Relaxed structures from a DFT study of these cases:
- bis(ethylcyclopentadienyl)ruthenium adsorbed on a full inhibitor layer of trimethoxy(phenyl)silane (bound by SiPh(OMe)3 → SiC8H11O2* + CH3O*; 1.1 per nm²) on bare TiN(100)
- the reaction [CH3O]* + Ru(EtCp)2 → EtCp* + [CH3O]Ru(EtCp) (Ru(EtCp)2 = bis(ethylcyclopentadienyl)ruthenium) at a full inhibitor layer of trimethoxy(phenyl)silane (bound by SiPh(OMe)3 → SiC8H11O2* + CH3O*; 1.1 per nm²) on bare TiN(100)
- bis(ethylcyclopentadienyl)ruthenium adsorbed on a full inhibitor layer of trimethoxy(phenyl)silane (bound by SiPh(OMe)3 → SiC8H11O2* + CH3O*; 1.1 per nm²), less one molecule per cell, on bare TiN(100)
- the reaction Ru(EtCp)2 → C14H17Ru* + H* (by C-H scission, on the surface's metal atoms; Ru(EtCp)2 = bis(ethylcyclopentadienyl)ruthenium) at a full inhibitor layer of trimethoxy(phenyl)silane (bound by SiPh(OMe)3 → SiC8H11O2* + CH3O*; 1.1 per nm²), less one molecule per cell, on bare TiN(100)
- the reaction [CH3O]* + Ru(EtCp)2 → EtCp* + [CH3O]Ru(EtCp)* (Ru(EtCp)2 = bis(ethylcyclopentadienyl)ruthenium) at a full inhibitor layer of trimethoxy(phenyl)silane (bound by SiPh(OMe)3 → SiC8H11O2* + CH3O*; 1.1 per nm²), less one molecule per cell, on bare TiN(100)

They can include metastable forms and reference structures, such as a clean host or a free molecule. Learned potentials proposed many of the starting structures, and made any amorphous part.

A slab (C18H28N80O6Si2Ti80), relaxed in r2SCAN+rVV10 with the first 80 atoms held:
214
Lattice="13.3585 0 0 0 13.3585 0 0 0 25" pbc="T T F"
N 0 0 6
N 6.679 0 6
Ti 4.676 0.668 6
Ti 11.355 0.668 6
N 2.672 1.336 6
N 9.351 1.336 6
Ti 0.668 2.004 6
Ti 7.347 2.004 6
N 5.343 2.672 6
N 12.023 2.672 6
Ti 3.34 3.34 6
Ti 10.019 3.34 6
N 1.336 4.008 6
N 8.015 4.008 6
Ti 6.011 4.676 6
Ti 12.691 4.676 6
N 4.008 5.343 6
N 10.687 5.343 6
Ti 2.004 6.011 6
Ti 8.683 6.011 6
N 0 6.679 6
N 6.679 6.679 6
Ti 4.676 7.347 6
Ti 11.355 7.347 6
N 2.672 8.015 6
N 9.351 8.015 6
Ti 0.668 8.683 6
Ti 7.347 8.683 6
N 5.343 9.351 6
N 12.023 9.351 6
Ti 3.34 10.019 6
Ti 10.019 10.019 6
N 1.336 10.687 6
N 8.015 10.687 6
Ti 6.011 11.355 6
Ti 12.691 11.355 6
N 4.008 12.023 6
N 10.687 12.023 6
Ti 2.004 12.691 6
Ti 8.683 12.691 6
Ti 0 0 8.112
Ti 6.679 0 8.112
N 4.676 0.668 8.112
N 11.355 0.668 8.112
Ti 2.672 1.336 8.112
Ti 9.351 1.336 8.112
N 0.668 2.004 8.112
N 7.347 2.004 8.112
Ti 5.343 2.672 8.112
Ti 12.023 2.672 8.112
N 3.34 3.34 8.112
N 10.019 3.34 8.112
Ti 1.336 4.008 8.112
Ti 8.015 4.008 8.112
N 6.011 4.676 8.112
N 12.691 4.676 8.112
Ti 4.008 5.343 8.112
Ti 10.687 5.343 8.112
N 2.004 6.011 8.112
N 8.683 6.011 8.112
Ti 0 6.679 8.112
Ti 6.679 6.679 8.112
N 4.676 7.347 8.112
N 11.355 7.347 8.112
Ti 2.672 8.015 8.112
Ti 9.351 8.015 8.112
N 0.668 8.683 8.112
N 7.347 8.683 8.112
Ti 5.343 9.351 8.112
Ti 12.023 9.351 8.112
N 3.34 10.019 8.112
N 10.019 10.019 8.112
Ti 1.336 10.687 8.112
Ti 8.015 10.687 8.112
N 6.011 11.355 8.112
N 12.691 11.355 8.112
Ti 4.008 12.023 8.112
Ti 10.687 12.023 8.112
N 2.004 12.691 8.112
N 8.683 12.691 8.112
Ti 11.341 0.668 10.134
N 6.685 0.004 10.236
Ti 4.665 0.639 10.201
N 2.673 1.337 10.235
Ti 0.658 1.992 10.224
Ti 7.371 2.022 10.227
N 5.347 2.663 10.237
Ti 9.998 3.325 10.231
Ti 3.343 3.353 10.223
N 1.333 4.004 10.234
Ti 6.023 4.683 10.224
Ti 12.687 4.667 10.219
N 4.013 5.34 10.238
N 10.687 5.34 10.235
Ti 2.016 6.018 10.226
Ti 8.677 5.984 10.21
N 6.678 6.681 10.233
N 13.355 6.676 10.235
Ti 4.663 7.343 10.247
Ti 11.35 7.35 10.201
N 2.673 8.023 10.242
N 9.354 8.015 10.234
Ti 0.683 8.675 10.227
Ti 7.346 8.677 10.217
N 5.344 9.346 10.239
N 12.028 9.352 10.235
Ti 3.353 10.031 10.22
Ti 10.028 10.041 10.227
N 1.33 10.69 10.239
N 8.01 10.694 10.235
Ti 5.982 11.361 10.214
Ti 12.668 11.374 10.224
N 10.691 12.035 10.243
Ti 2.027 12.682 10.206
Ti 8.709 12.704 10.233
N 13.355 0 10.251
N 9.358 1.334 10.253
N 12.013 2.663 10.251
N 8.014 4.007 10.267
N 4.005 12.021 10.266
Ti 2.68 1.356 12.222
Ti 5.382 2.657 12.217
Ti 12.06 2.749 12.243
Ti 1.323 4.002 12.221
Ti 10.668 5.349 12.224
Ti 13.339 6.649 12.226
Ti 6.791 6.659 12.218
Ti 9.369 8.052 12.222
Ti 12.053 9.338 12.224
Ti 5.39 9.454 12.228
Ti 1.33 10.701 12.223
Ti 8.021 10.682 12.214
Ti 0.077 13.339 12.238
Ti 6.666 13.318 12.214
N 4.678 0.676 12.337
Ti 9.224 1.389 12.308
N 6.008 4.683 12.348
Ti 3.957 5.208 12.271
N 8.703 6.036 12.344
Ti 2.542 8.066 12.278
N 3.339 10.021 12.342
Ti 10.663 11.895 12.3
N 0.674 2.004 12.38
N 7.325 1.991 12.383
N 3.342 3.312 12.398
N 10.032 3.339 12.351
N 12.683 4.674 12.4
N 1.994 6.006 12.37
N 11.353 7.344 12.381
N 0.646 8.683 12.403
N 7.35 8.686 12.373
N 10.024 10.005 12.401
N 6.024 11.359 12.359
N 12.698 11.356 12.368
N 1.988 12.698 12.367
N 8.68 12.685 12.364
Ti 8.014 4.023 12.506
Ti 3.974 12.034 12.534
N 4.693 7.361 12.579
N 11.449 0.713 12.87
Si 4.432 7.197 14.246
O 8.084 4.129 14.414
O 4.095 12.095 14.411
Si 10.961 0.466 14.46
O 9.472 1.213 14.527
O 4.15 5.579 14.515
O 2.961 7.939 14.513
O 10.718 12.168 14.532
H 0.193 1.878 14.671
H 9.651 5.414 14.839
H 6.077 12.391 14.91
H 5.772 4.378 15.033
H 5.025 0.457 15.07
H 9.972 3.692 15.141
H 7.112 6.218 15.066
H 8.834 11.546 15.14
H 7.722 1.971 15.232
C 9.189 4.465 15.182
H 1.661 6.47 15.178
H 10.134 10.346 15.238
C 5.053 12.719 15.185
C 5.752 7.9 15.323
C 4.783 4.655 15.41
C 9.889 11.397 15.391
H 4.146 3.771 15.464
C 6.974 7.22 15.473
C 2.001 7.469 15.461
H 1.161 8.162 15.455
C 8.482 1.261 15.553
H 8.039 0.273 15.702
C 13.203 1.7 15.686
H 4.71 9.756 15.708
C 11.994 1.024 15.899
C 5.63 9.195 15.852
H 8.908 4.61 16.236
C 8.031 7.81 16.157
H 8.966 7.274 16.27
H 4.911 12.487 16.251
H 4.877 5.102 16.402
H 10.061 11.663 16.437
H 8.931 1.614 16.484
H 2.443 7.439 16.461
C 6.686 9.774 16.546
H 1.545 2.672 16.559
C 7.88 9.08 16.706
C 0.615 2.149 16.752
H 6.574 10.768 16.964
C 11.592 0.807 17.226
H 8.698 9.527 17.261
H 10.665 0.284 17.44
C 0.194 1.93 18.058
C 12.36 1.254 18.293
H 0.793 2.278 18.89
H 12.029 1.076 19.31

A slab (C24H34N80O5Si2Ti80), relaxed in r2SCAN+rVV10 with the first 80 atoms held:
225
Lattice="13.3585 0 0 0 13.3585 0 0 0 30" pbc="T T F"
N 0 0 6
N 6.679 0 6
Ti 4.676 0.668 6
Ti 11.355 0.668 6
N 2.672 1.336 6
N 9.351 1.336 6
Ti 0.668 2.004 6
Ti 7.347 2.004 6
N 5.343 2.672 6
N 12.023 2.672 6
Ti 3.34 3.34 6
Ti 10.019 3.34 6
N 1.336 4.008 6
N 8.015 4.008 6
Ti 6.011 4.676 6
Ti 12.691 4.676 6
N 4.008 5.343 6
N 10.687 5.343 6
Ti 2.004 6.011 6
Ti 8.683 6.011 6
N 0 6.679 6
N 6.679 6.679 6
Ti 4.676 7.347 6
Ti 11.355 7.347 6
N 2.672 8.015 6
N 9.351 8.015 6
Ti 0.668 8.683 6
Ti 7.347 8.683 6
N 5.343 9.351 6
N 12.023 9.351 6
Ti 3.34 10.019 6
Ti 10.019 10.019 6
N 1.336 10.687 6
N 8.015 10.687 6
Ti 6.011 11.355 6
Ti 12.691 11.355 6
N 4.008 12.023 6
N 10.687 12.023 6
Ti 2.004 12.691 6
Ti 8.683 12.691 6
Ti 0 0 8.112
Ti 6.679 0 8.112
N 4.676 0.668 8.112
N 11.355 0.668 8.112
Ti 2.672 1.336 8.112
Ti 9.351 1.336 8.112
N 0.668 2.004 8.112
N 7.347 2.004 8.112
Ti 5.343 2.672 8.112
Ti 12.023 2.672 8.112
N 3.34 3.34 8.112
N 10.019 3.34 8.112
Ti 1.336 4.008 8.112
Ti 8.015 4.008 8.112
N 6.011 4.676 8.112
N 12.691 4.676 8.112
Ti 4.008 5.343 8.112
Ti 10.687 5.343 8.112
N 2.004 6.011 8.112
N 8.683 6.011 8.112
Ti 0 6.679 8.112
Ti 6.679 6.679 8.112
N 4.676 7.347 8.112
N 11.355 7.347 8.112
Ti 2.672 8.015 8.112
Ti 9.351 8.015 8.112
N 0.668 8.683 8.112
N 7.347 8.683 8.112
Ti 5.343 9.351 8.112
Ti 12.023 9.351 8.112
N 3.34 10.019 8.112
N 10.019 10.019 8.112
Ti 1.336 10.687 8.112
Ti 8.015 10.687 8.112
N 6.011 11.355 8.112
N 12.691 11.355 8.112
Ti 4.008 12.023 8.112
Ti 10.687 12.023 8.112
N 2.004 12.691 8.112
N 8.683 12.691 8.112
Ti 11.346 0.664 10.143
N 6.679 0.003 10.233
Ti 4.671 0.667 10.2
N 2.671 1.332 10.235
N 9.36 1.335 10.242
Ti 0.661 1.988 10.225
Ti 7.372 2.024 10.219
N 5.347 2.668 10.231
Ti 9.999 3.327 10.225
Ti 3.341 3.357 10.221
N 1.333 4.007 10.233
Ti 6.023 4.677 10.222
Ti 12.687 4.663 10.222
N 4.016 5.343 10.237
N 10.691 5.342 10.232
Ti 2.02 6.022 10.232
Ti 8.683 5.987 10.206
N 0 6.68 10.237
N 6.683 6.678 10.229
Ti 11.356 7.355 10.204
N 9.36 8.019 10.233
Ti 0.684 8.703 10.228
Ti 7.352 8.677 10.211
N 5.338 9.345 10.241
N 12.027 9.356 10.24
Ti 3.319 10.008 10.235
Ti 10.032 10.048 10.234
N 8.019 10.693 10.23
Ti 6.007 11.345 10.218
Ti 12.693 11.366 10.235
N 4.001 12.02 10.236
Ti 1.985 12.668 10.22
Ti 8.703 12.707 10.224
N 13.345 0.003 10.267
N 12.014 2.659 10.253
N 8.016 4.009 10.263
Ti 4.671 7.342 10.251
N 2.671 8.015 10.252
N 1.329 10.688 10.263
N 10.695 12.038 10.257
Ti 2.684 1.362 12.223
Ti 5.378 2.647 12.215
Ti 12.062 2.75 12.247
Ti 1.328 4.005 12.219
Ti 10.672 5.353 12.222
Ti 13.34 6.647 12.226
Ti 6.8 6.663 12.211
Ti 9.376 8.057 12.221
Ti 12.057 9.348 12.244
Ti 5.395 9.452 12.23
Ti 8.013 10.689 12.215
Ti 3.975 12.03 12.226
Ti 6.655 13.319 12.213
Ti 9.214 1.395 12.291
N 10.03 3.344 12.333
N 6.018 4.68 12.336
Ti 3.963 5.201 12.272
N 8.71 6.039 12.336
Ti 2.558 8.057 12.288
Ti 10.66 11.91 12.318
N 2.012 12.703 12.345
N 8.67 12.689 12.34
Ti 0.09 13.329 12.283
N 4.671 0.663 12.381
N 0.676 2.003 12.383
N 7.319 1.996 12.368
N 3.341 3.312 12.395
N 12.686 4.674 12.4
N 2.001 6.002 12.374
N 11.359 7.346 12.367
N 0.652 8.666 12.355
N 7.355 8.687 12.369
N 3.354 10.018 12.366
N 10.021 10.015 12.403
Ti 1.303 10.694 12.404
N 6.009 11.364 12.396
N 12.681 11.369 12.357
Ti 8.015 4.03 12.499
N 4.707 7.352 12.571
N 11.413 0.731 12.859
Si 4.548 7.143 14.244
O 8.128 4.147 14.397
Si 10.882 0.534 14.452
O 9.359 1.232 14.461
O 4.241 5.524 14.486
H 2.118 9.837 14.545
O 10.618 12.247 14.549
H 13.161 2.402 14.618
O 3.127 7.892 14.638
H 0.021 8.023 14.722
H 9.701 5.434 14.799
H 10.959 8.835 14.754
C 1.296 10.486 14.821
H 5.837 4.297 15.016
H 8.64 11.798 14.978
H 2.339 12.466 14.975
H 7.582 1.987 15.104
H 10.03 3.708 15.085
C 9.249 4.479 15.145
H 7.244 6.135 15.141
C 1.497 11.84 15.238
C 5.886 7.819 15.319
H 9.833 10.515 15.285
H 4.191 3.705 15.409
C 4.843 4.579 15.376
C 9.647 11.583 15.351
C 8.381 1.359 15.49
C 7.091 7.136 15.542
C 0.1 10.016 15.483
C 12.767 2.279 15.625
C 11.464 8.414 15.629
C 12.974 8.597 15.565
H 11.206 7.352 15.673
H 4.805 9.653 15.691
H 7.993 0.377 15.773
H 1.864 6.77 15.84
C 5.733 9.11 15.85
C 11.753 1.345 15.871
C 2.589 7.579 15.932
C 0.441 12.206 16.065
H 8.989 4.62 16.205
C 12.948 11.084 16.216
C 8.105 7.724 16.291
H 2.116 8.476 16.326
H 8.824 1.844 16.362
H 0.761 3.731 16.438
H 4.925 5.01 16.377
H 9.726 11.894 16.396
H 9.025 7.184 16.47
H 0.023 8.115 16.464
H 11.051 8.902 16.515
H 0.32 13.164 16.545
H 3.392 7.271 16.61
C 6.749 9.695 16.597
C 13.334 3.016 16.656
C 7.932 8.999 16.822
H 12.052 11.059 16.825
H 6.61 10.686 17.014
C 11.332 1.169 17.197
H 10.558 0.447 17.435
H 8.719 9.445 17.42
C 12.903 2.826 17.964
C 11.906 1.895 18.233
H 13.348 3.394 18.773
H 11.574 1.734 19.252

A molecule (C8H12ORu), relaxed in r2SCAN+rVV10:
22
C8H12ORu
C 1.355 3.176 -1.018
O 1.83 1.867 -0.882
H 1.516 3.53 -2.041
H 1.891 3.842 -0.333
H 0.285 3.226 -0.792
Ru 1.499 0.105 -0.417
C 0.672 -0.881 1.241
C -0.322 -0.672 0.219
C -1.604 0.076 0.363
C -2.737 -0.826 0.861
C 0.124 -1.398 -0.944
C 1.36 -2.042 -0.632
C 1.699 -1.724 0.711
H 0.648 -0.459 2.235
H -1.456 0.907 1.058
H -1.872 0.515 -0.602
H -2.492 -1.256 1.833
H -2.909 -1.651 0.167
H -3.667 -0.265 0.961
H -0.387 -1.433 -1.895
H 1.964 -2.619 -1.315
H 2.603 -2.018 1.221

A slab (C23H32N80O3RuSiTi80), relaxed in r2SCAN+rVV10 with the first 80 atoms held:
220
Lattice="13.3585 0 0 0 13.3585 0 0 0 27.5" pbc="T T F"
N 0 0 6
N 6.679 0 6
Ti 4.676 0.668 6
Ti 11.355 0.668 6
N 2.672 1.336 6
N 9.351 1.336 6
Ti 0.668 2.004 6
Ti 7.347 2.004 6
N 5.343 2.672 6
N 12.023 2.672 6
Ti 3.34 3.34 6
Ti 10.019 3.34 6
N 1.336 4.008 6
N 8.015 4.008 6
Ti 6.011 4.676 6
Ti 12.691 4.676 6
N 4.008 5.343 6
N 10.687 5.343 6
Ti 2.004 6.011 6
Ti 8.683 6.011 6
N 0 6.679 6
N 6.679 6.679 6
Ti 4.676 7.347 6
Ti 11.355 7.347 6
N 2.672 8.015 6
N 9.351 8.015 6
Ti 0.668 8.683 6
Ti 7.347 8.683 6
N 5.343 9.351 6
N 12.023 9.351 6
Ti 3.34 10.019 6
Ti 10.019 10.019 6
N 1.336 10.687 6
N 8.015 10.687 6
Ti 6.011 11.355 6
Ti 12.691 11.355 6
N 4.008 12.023 6
N 10.687 12.023 6
Ti 2.004 12.691 6
Ti 8.683 12.691 6
Ti 0 0 8.112
Ti 6.679 0 8.112
N 4.676 0.668 8.112
N 11.355 0.668 8.112
Ti 2.672 1.336 8.112
Ti 9.351 1.336 8.112
N 0.668 2.004 8.112
N 7.347 2.004 8.112
Ti 5.343 2.672 8.112
Ti 12.023 2.672 8.112
N 3.34 3.34 8.112
N 10.019 3.34 8.112
Ti 1.336 4.008 8.112
Ti 8.015 4.008 8.112
N 6.011 4.676 8.112
N 12.691 4.676 8.112
Ti 4.008 5.343 8.112
Ti 10.687 5.343 8.112
N 2.004 6.011 8.112
N 8.683 6.011 8.112
Ti 0 6.679 8.112
Ti 6.679 6.679 8.112
N 4.676 7.347 8.112
N 11.355 7.347 8.112
Ti 2.672 8.015 8.112
Ti 9.351 8.015 8.112
N 0.668 8.683 8.112
N 7.347 8.683 8.112
Ti 5.343 9.351 8.112
Ti 12.023 9.351 8.112
N 3.34 10.019 8.112
N 10.019 10.019 8.112
Ti 1.336 10.687 8.112
Ti 8.015 10.687 8.112
N 6.011 11.355 8.112
N 12.691 11.355 8.112
Ti 4.008 12.023 8.112
Ti 10.687 12.023 8.112
N 2.004 12.691 8.112
N 8.683 12.691 8.112
N 6.68 0.005 10.241
N 13.356 -0.001 10.238
Ti 4.673 0.667 10.213
N 2.68 1.339 10.236
N 9.351 1.339 10.244
Ti 0.671 1.998 10.215
Ti 7.362 2.026 10.226
N 5.342 2.672 10.24
N 12.017 2.671 10.243
Ti 9.995 3.335 10.231
Ti 3.34 3.352 10.227
N 1.339 4.011 10.235
Ti 6.028 4.673 10.221
Ti 12.691 4.666 10.232
N 4.013 5.342 10.237
N 10.685 5.344 10.238
Ti 2.01 6.012 10.22
Ti 8.671 5.982 10.216
N 6.679 6.679 10.236
N 13.357 6.679 10.238
Ti 4.671 7.339 10.216
Ti 11.349 7.35 10.208
N 2.671 8.014 10.234
N 9.347 8.007 10.24
Ti 0.671 8.682 10.214
Ti 7.347 8.677 10.218
N 5.346 9.348 10.235
N 12.025 9.348 10.235
Ti 3.346 10.013 10.218
Ti 10.023 10.03 10.232
N 1.337 10.684 10.239
N 8.014 10.687 10.238
Ti 6.012 11.353 10.212
Ti 12.678 11.363 10.236
N 4.009 12.021 10.238
N 10.687 12.025 10.239
Ti 2 12.691 10.228
Ti 8.699 12.701 10.24
Ti 11.354 0.67 10.268
N 8.011 4.009 10.269
Ti 2.687 1.356 12.235
Ti 5.354 2.668 12.229
Ti 12.087 2.773 12.238
Ti 1.354 4.006 12.231
Ti 10.671 5.358 12.227
Ti -0.001 6.668 12.228
Ti 6.674 6.685 12.232
Ti 2.674 8.012 12.23
Ti 9.352 8.03 12.228
Ti 12.044 9.323 12.225
Ti 5.343 9.35 12.226
Ti 1.343 10.664 12.228
Ti 7.99 10.679 12.228
Ti 4 12.024 12.23
Ti 0.122 13.336 12.238
Ti 6.658 13.33 12.225
Ti 9.227 1.405 12.279
N 0.68 2.009 12.349
N 10.029 3.357 12.343
N 5.999 4.685 12.339
Ti 3.998 5.353 12.254
N 4.675 7.356 12.333
Ti 10.648 11.881 12.278
N 4.677 0.665 12.389
N 7.319 2.002 12.38
N 3.344 3.341 12.393
N 12.697 4.691 12.399
N 2.004 6.014 12.367
N 8.683 6.031 12.357
N 11.354 7.345 12.388
N 0.672 8.674 12.398
N 7.337 8.679 12.391
N 3.342 10.009 12.388
N 10.011 9.99 12.412
N 12.705 11.344 12.388
N 6.006 11.352 12.394
N 2.024 12.682 12.4
N 8.67 12.687 12.376
Ti 7.996 4.045 12.526
N 11.369 0.671 12.561
Si 11.137 0.527 14.234
O 8.037 4.07 14.428
O 9.714 1.334 14.507
O 10.823 12.285 14.55
H 3.724 4.617 14.736
H 9.991 4.634 14.821
C 4.067 5.612 14.997
H 3.962 9.882 14.965
H 12.318 10.937 15.024
H 6.294 5.354 15.092
H 2.161 6.783 15.13
H 0.454 12.825 15.08
C 12.571 1.244 15.155
C 5.431 5.998 15.217
C 3.236 6.761 15.226
H 1.6 9.181 15.177
H 8.304 0.059 15.335
C 0.425 0.54 15.257
H 11.662 3.195 15.319
C 8.977 4.643 15.264
H 7.969 1.821 15.424
C 12.587 2.63 15.388
C 8.733 1.05 15.509
H 8.738 5.695 15.494
C 11.418 11.372 15.468
H 2.541 0.64 15.622
C 1.615 1.201 15.558
C 5.427 7.378 15.586
C 4.077 7.861 15.59
C 0.419 3.292 15.689
H 10.695 10.58 15.663
C 1.612 2.579 15.766
H 6.301 7.975 15.807
C 3.667 9.282 15.837
H 0.416 4.363 15.858
H 2.538 3.1 15.988
C 2.173 9.468 16.065
H 9.042 4.097 16.219
H 1.943 10.514 16.281
H 11.675 11.878 16.401
H 9.19 1.085 16.501
H 6.235 3.49 16.606
H 4.234 9.67 16.687
H 1.823 8.86 16.902
Ru 4.285 6.241 17.061
C 6.323 3.095 17.621
H 7.229 2.491 17.672
H 5.476 2.431 17.806
H 3.481 3.659 18.2
H 7.237 4.869 18.431
C 3.796 4.653 18.477
C 6.379 4.225 18.642
H 1.853 5.757 18.619
C 5.148 5.074 18.694
C 2.929 5.766 18.7
C 5.1 6.459 19.06
C 3.737 6.886 19.065
H 5.958 7.069 19.302
H 3.382 7.875 19.31
H 6.55 3.802 19.641

A slab (C23H32N80O3RuSiTi80), relaxed in r2SCAN+rVV10 with the first 80 atoms held:
220
Lattice="13.3585 0 0 0 13.3585 0 0 0 27.5" pbc="T T F"
N 0 0 6
N 6.679 0 6
Ti 4.676 0.668 6
Ti 11.355 0.668 6
N 2.672 1.336 6
N 9.351 1.336 6
Ti 0.668 2.004 6
Ti 7.347 2.004 6
N 5.343 2.672 6
N 12.023 2.672 6
Ti 3.34 3.34 6
Ti 10.019 3.34 6
N 1.336 4.008 6
N 8.015 4.008 6
Ti 6.011 4.676 6
Ti 12.691 4.676 6
N 4.008 5.343 6
N 10.687 5.343 6
Ti 2.004 6.011 6
Ti 8.683 6.011 6
N 0 6.679 6
N 6.679 6.679 6
Ti 4.676 7.347 6
Ti 11.355 7.347 6
N 2.672 8.015 6
N 9.351 8.015 6
Ti 0.668 8.683 6
Ti 7.347 8.683 6
N 5.343 9.351 6
N 12.023 9.351 6
Ti 3.34 10.019 6
Ti 10.019 10.019 6
N 1.336 10.687 6
N 8.015 10.687 6
Ti 6.011 11.355 6
Ti 12.691 11.355 6
N 4.008 12.023 6
N 10.687 12.023 6
Ti 2.004 12.691 6
Ti 8.683 12.691 6
Ti 0 0 8.112
Ti 6.679 0 8.112
N 4.676 0.668 8.112
N 11.355 0.668 8.112
Ti 2.672 1.336 8.112
Ti 9.351 1.336 8.112
N 0.668 2.004 8.112
N 7.347 2.004 8.112
Ti 5.343 2.672 8.112
Ti 12.023 2.672 8.112
N 3.34 3.34 8.112
N 10.019 3.34 8.112
Ti 1.336 4.008 8.112
Ti 8.015 4.008 8.112
N 6.011 4.676 8.112
N 12.691 4.676 8.112
Ti 4.008 5.343 8.112
Ti 10.687 5.343 8.112
N 2.004 6.011 8.112
N 8.683 6.011 8.112
Ti 0 6.679 8.112
Ti 6.679 6.679 8.112
N 4.676 7.347 8.112
N 11.355 7.347 8.112
Ti 2.672 8.015 8.112
Ti 9.351 8.015 8.112
N 0.668 8.683 8.112
N 7.347 8.683 8.112
Ti 5.343 9.351 8.112
Ti 12.023 9.351 8.112
N 3.34 10.019 8.112
N 10.019 10.019 8.112
Ti 1.336 10.687 8.112
Ti 8.015 10.687 8.112
N 6.011 11.355 8.112
N 12.691 11.355 8.112
Ti 4.008 12.023 8.112
Ti 10.687 12.023 8.112
N 2.004 12.691 8.112
N 8.683 12.691 8.112
N 6.68 0.005 10.241
N 13.356 -0.001 10.237
Ti 4.673 0.667 10.213
N 2.68 1.339 10.237
N 9.352 1.338 10.245
Ti 0.671 1.998 10.214
Ti 7.363 2.026 10.226
N 5.343 2.672 10.24
N 12.017 2.671 10.241
Ti 9.995 3.336 10.229
Ti 3.341 3.351 10.227
N 1.339 4.012 10.235
Ti 6.028 4.673 10.221
Ti 12.691 4.668 10.231
N 4.013 5.342 10.235
N 10.685 5.344 10.237
Ti 2.01 6.013 10.221
Ti 8.671 5.983 10.216
N -0.001 6.679 10.238
N 6.679 6.679 10.236
Ti 4.671 7.339 10.215
Ti 11.349 7.35 10.208
N 2.671 8.015 10.235
N 9.347 8.008 10.239
Ti 0.671 8.681 10.214
Ti 7.346 8.678 10.219
N 5.345 9.348 10.234
N 12.024 9.348 10.235
Ti 3.345 10.014 10.218
Ti 10.022 10.032 10.233
N 1.336 10.685 10.24
N 8.014 10.687 10.238
Ti 6.012 11.353 10.212
Ti 12.678 11.364 10.237
N 4.009 12.021 10.238
N 10.688 12.026 10.241
Ti 1.999 12.692 10.23
Ti 8.7 12.701 10.24
Ti 11.355 0.668 10.267
N 8.011 4.01 10.268
Ti 2.687 1.356 12.236
Ti 5.354 2.668 12.23
Ti 12.086 2.774 12.236
Ti 1.353 4.006 12.23
Ti 10.671 5.357 12.227
Ti 0 6.669 12.229
Ti 6.673 6.685 12.232
Ti 2.674 8.014 12.232
Ti 9.352 8.03 12.227
Ti 12.045 9.323 12.225
Ti 5.343 9.351 12.226
Ti 1.342 10.665 12.229
Ti 7.989 10.68 12.229
Ti 3.999 12.024 12.231
Ti 0.121 13.339 12.24
Ti 6.657 13.33 12.226
Ti 9.228 1.403 12.281
N 0.679 2.01 12.346
N 10.03 3.357 12.339
N 5.999 4.683 12.335
Ti 3.998 5.353 12.25
N 4.675 7.357 12.331
Ti 10.648 11.882 12.28
N 4.678 0.665 12.389
N 7.319 2.002 12.382
N 3.345 3.341 12.392
N 12.697 4.691 12.398
N 2.005 6.015 12.37
N 8.682 6.031 12.355
N 11.354 7.344 12.386
N 0.672 8.675 12.398
N 7.337 8.68 12.39
N 3.342 10.01 12.39
N 10.011 9.99 12.412
N 12.704 11.344 12.39
N 6.006 11.352 12.393
N 2.024 12.683 12.398
N 8.669 12.687 12.377
Ti 7.999 4.044 12.518
N 11.368 0.672 12.563
Si 11.143 0.529 14.238
O 8.054 4.072 14.423
O 9.731 1.353 14.511
O 10.817 12.29 14.555
H 3.637 4.671 14.696
H 10.012 4.632 14.808
H 6.268 5.226 15.015
C 4.056 5.634 14.969
H 4.186 9.89 15.007
C 12.596 1.222 15.146
H 12.295 10.932 15.051
H 0.44 12.778 15.069
C 0.438 0.495 15.232
C 8.988 4.703 15.226
C 5.449 5.923 15.16
H 2.233 6.919 15.192
H 11.729 3.195 15.304
H 8.767 5.777 15.349
C 3.309 6.828 15.251
H 8.32 0.143 15.431
H 8.021 1.914 15.448
C 12.645 2.611 15.36
H 1.809 9.304 15.356
H 2.566 0.559 15.547
C 1.648 1.136 15.496
C 8.772 1.132 15.549
C 11.405 11.391 15.492
C 0.496 3.253 15.626
C 5.545 7.293 15.561
C 4.23 7.861 15.614
C 1.677 2.516 15.68
H 10.673 10.616 15.716
H 0.52 4.327 15.779
H 6.461 7.824 15.778
H 2.619 3.018 15.871
C 3.912 9.299 15.893
H 5.287 3.097 16.113
H 9.021 4.248 16.228
C 2.446 9.558 16.21
H 2.28 10.612 16.443
H 11.678 11.917 16.41
H 9.256 1.202 16.527
H 4.549 9.654 16.708
H 6.045 1.717 16.917
Ru 4.389 6.181 17.033
C 5.375 2.566 17.064
H 2.119 8.96 17.065
H 4.393 2.166 17.327
H 6.893 3.869 17.861
H 2.94 3.893 18.122
C 5.907 3.494 18.151
C 3.589 4.705 18.415
C 5.023 4.666 18.452
C 3.156 6.004 18.822
C 5.463 5.957 18.896
H 2.132 6.338 18.886
H 6.494 6.252 19.027
H 6.054 2.92 19.075
C 4.317 6.782 19.122
H 4.326 7.807 19.457
